Relaxed crystal structures

BaTiO3 (R3m), relaxed in r2SCANh:
{"group": "R3m", "cell": {"a": 5.666, "c": 6.979}, "sites": [["Ba", "3a", 0, 0, 0], ["Ti", "3a", 0, 0, 0.4863], ["O", "9b", 0.1633, 0.8367, 0.3498]]}

TlNbO3 (Fd-3m), relaxed in r2SCANh:
{"group": "Fd-3m", "origin": 2, "cell": {"a": 10.641}, "sites": [["Tl", "16d", 0.5, 0.5, 0.5], ["Nb", "16c", 0, 0, 0], ["O", "48f", 0.3104, 0.125, 0.125]]}

PbTiO3 (P63mc), relaxed in r2SCANh:
{"group": "P6_3mc", "cell": {"a": 5.634, "c": 14.062}, "sites": [["Pb", "2a", 0, 0, 0.28], ["Pb", "2b", "1/3", "2/3", 0.1382], ["Pb", "2b", "1/3", "2/3", 0.4363], ["Ti", "2a", 0, 0, 0.0157], ["Ti", "2b", "1/3", "2/3", 0.859], ["Ti", "2b", "1/3", "2/3", 0.6644], ["O", "6c", 0.515, 0.485, 0.2486], ["O", "6c", 0.8318, 0.1682, 0.0774], ["O", "6c", 0.8376, 0.1624, 0.4153]]}

PbTiO3 (Pbam), relaxed in r2SCANh:
{"group": "Pbam", "cell": {"a": 5.61, "b": 11.139, "c": 3.911}, "sites": [["Pb", "4g", 0.2107, 0.3698, 0], ["Ti", "4h", 0.2351, 0.1223, 0.5], ["O", "2b", 0, 0, 0.5], ["O", "2d", 0, 0.5, 0.5], ["O", "4g", 0.234, 0.6273, 0], ["O", "4h", 0.0188, 0.2524, 0.5]]}

CdTiO3 (Pnma), relaxed in r2SCANh:
{"group": "Pbnm", "cell": {"a": 5.292, "b": 5.409, "c": 7.6}, "sites": [["Cd", "4c", 0.9907, 0.0401, 0.25], ["Ti", "4b", 0, 0.5, 0], ["O", "4c", 0.0909, 0.4716, 0.25], ["O", "8d", 0.7014, 0.296, 0.0475]]}

CdTiO3 (Pmc21), relaxed in r2SCANh:
{"group": "Pmc2_1", "cell": {"a": 7.589, "b": 5.304, "c": 5.427}, "sites": [["Cd", "2a", 0, 0.7373, 0.052], ["Cd", "2b", 0.5, 0.754, 0.9709], ["Ti", "4c", 0.2493, 0.7547, 0.5205], ["O", "2a", 0, 0.842, 0.4731], ["O", "2b", 0.5, 0.6605, 0.5314], ["O", "4c", 0.2016, 0.4488, 0.2978], ["O", "4c", 0.297, 0.0489, 0.7043]]}
